Relaxed surfaces of C3Ti4Ag4 (R-3m)

Miller indices refer to the conventional cell with roughly a = 3.1 Å, c = 55.7 Å. A slab's termination, or an adsorbate's site, needn't be the most stable one. Unless it was free, the lattice is the bulk crystal's, which may come from another functional.

A (0001) slab (4 Ag, 3 C and 4 Ti atoms), relaxed in r2SCAN with the first 5 atoms held:
11
Lattice="3.0582 0 0 -1.5291 2.6485 0 0 0 31.078" pbc="T T F"
Ag 0 0 6.108
Ag 1.529 0.883 8.351
Ag 0 1.766 10.645
Ti 0 0 12.953
C 1.529 0.883 14.003
Ti 0 1.766 15.362
C 0 0 16.56
Ti 1.529 0.883 17.756
C 0 1.766 19.121
Ti 0 0 20.158
Ag 1.529 0.883 22.415

A (0001) slab with F added as an adsorbate (16 Ag, 12 C, 1 F and 16 Ti atoms), relaxed in r2SCAN with the first 20 atoms held:
45
Lattice="6.1164 0 0 -3.0582 5.2969 0 0 0 31.078" pbc="T T F"
Ag 0 0 6.108
Ag 3.058 0 6.108
Ag -1.529 2.648 6.108
Ag 1.529 2.648 6.108
Ag 1.529 0.883 8.351
Ag 4.587 0.883 8.351
Ag 0 3.531 8.351
Ag 3.058 3.531 8.351
Ag 0 1.766 10.645
Ag 3.058 1.766 10.645
Ag -1.529 4.414 10.645
Ag 1.529 4.414 10.645
Ti 0 0 12.953
Ti 3.058 0 12.953
Ti -1.529 2.648 12.953
Ti 1.529 2.648 12.953
C 1.529 0.883 14.003
C 4.587 0.883 14.003
C 0 3.531 14.003
C 3.058 3.531 14.003
Ti 0 1.766 15.361
Ti 3.058 1.766 15.359
Ti -1.529 4.414 15.359
Ti 1.529 4.414 15.359
C 0 0 16.561
C 3.058 0 16.563
C -1.529 2.648 16.561
C 1.529 2.648 16.561
Ti 1.532 0.881 17.76
Ti 4.585 0.881 17.76
Ti 0 3.534 17.76
Ti 3.058 3.531 17.758
C 0 1.766 19.122
C 3.058 1.766 19.119
C -1.529 4.414 19.119
C 1.529 4.414 19.119
Ti 3.058 0 20.19
Ti 1.532 2.65 20.157
Ti 4.584 2.65 20.157
Ti 3.058 5.294 20.157
Ag 1.538 0.878 22.417
Ag 4.578 0.878 22.417
Ag 0 3.542 22.417
Ag 3.058 3.531 22.384
F 0 1.766 23.933

A (0001) slab with F added as an adsorbate (16 Ag, 12 C, 1 F and 16 Ti atoms), relaxed in r2SCAN with the first 20 atoms held:
45
Lattice="6.1164 0 0 -3.0582 5.2969 0 0 0 31.078" pbc="T T F"
Ag 0 0 6.108
Ag 3.058 0 6.108
Ag -1.529 2.648 6.108
Ag 1.529 2.648 6.108
Ag 1.529 0.883 8.351
Ag 4.587 0.883 8.351
Ag 0 3.531 8.351
Ag 3.058 3.531 8.351
Ag 0 1.766 10.645
Ag 3.058 1.766 10.645
Ag -1.529 4.414 10.645
Ag 1.529 4.414 10.645
Ti 0 0 12.953
Ti 3.058 0 12.953
Ti -1.529 2.648 12.953
Ti 1.529 2.648 12.953
C 1.529 0.883 14.003
C 4.587 0.883 14.003
C 0 3.531 14.003
C 3.058 3.531 14.003
Ti 0 1.766 15.361
Ti 3.058 1.766 15.36
Ti -1.529 4.414 15.361
Ti 1.529 4.414 15.361
C 0 0 16.561
C 3.058 0 16.563
C -1.529 2.649 16.563
C 1.529 2.649 16.563
Ti 1.529 0.883 17.759
Ti 4.587 0.883 17.759
Ti 0 3.531 17.764
Ti 3.058 3.531 17.759
C 0 1.765 19.123
C 3.058 1.766 19.115
C -1.529 4.414 19.123
C 1.529 4.414 19.123
Ti 0 0 20.154
Ti 3.058 0.011 20.17
Ti 1.539 2.643 20.17
Ti 4.578 2.643 20.17
Ag 1.513 0.873 22.431
Ag 4.604 0.873 22.431
Ag 0 3.531 22.377
Ag 3.058 3.55 22.431
F 0 0 23.993

A (0001) slab with F added as an adsorbate (16 Ag, 12 C, 1 F and 16 Ti atoms), relaxed in r2SCAN with the first 20 atoms held:
45
Lattice="6.1164 0 0 -3.0582 5.2969 0 0 0 31.078" pbc="T T F"
Ag 0 0 6.108
Ag 3.058 0 6.108
Ag -1.529 2.648 6.108
Ag 1.529 2.648 6.108
Ag 1.529 0.883 8.351
Ag 4.587 0.883 8.351
Ag 0 3.531 8.351
Ag 3.058 3.531 8.351
Ag 0 1.766 10.645
Ag 3.058 1.766 10.645
Ag -1.529 4.414 10.645
Ag 1.529 4.414 10.645
Ti 0 0 12.953
Ti 3.058 0 12.953
Ti -1.529 2.648 12.953
Ti 1.529 2.648 12.953
C 1.529 0.883 14.003
C 4.587 0.883 14.003
C 0 3.531 14.003
C 3.058 3.531 14.003
Ti 0 1.766 15.361
Ti 3.058 1.766 15.361
Ti -1.529 4.414 15.361
Ti 1.529 4.414 15.361
C 0 0 16.563
C 3.059 0 16.563
C -1.529 2.648 16.562
C 1.529 2.649 16.563
Ti 1.529 0.883 17.76
Ti 4.587 0.881 17.763
Ti 0.002 3.532 17.763
Ti 3.057 3.532 17.763
C -0.001 1.766 19.121
C 3.059 1.766 19.121
C -1.529 4.413 19.121
C 1.529 4.414 19.123
Ti 0.006 0.003 20.171
Ti 3.052 0.003 20.171
Ti -1.529 2.648 20.164
Ti 1.529 2.642 20.171
Ag 1.529 0.883 22.378
Ag 4.587 0.874 22.427
Ag 0.008 3.536 22.427
Ag 3.05 3.536 22.427
F 1.529 0.883 24.414
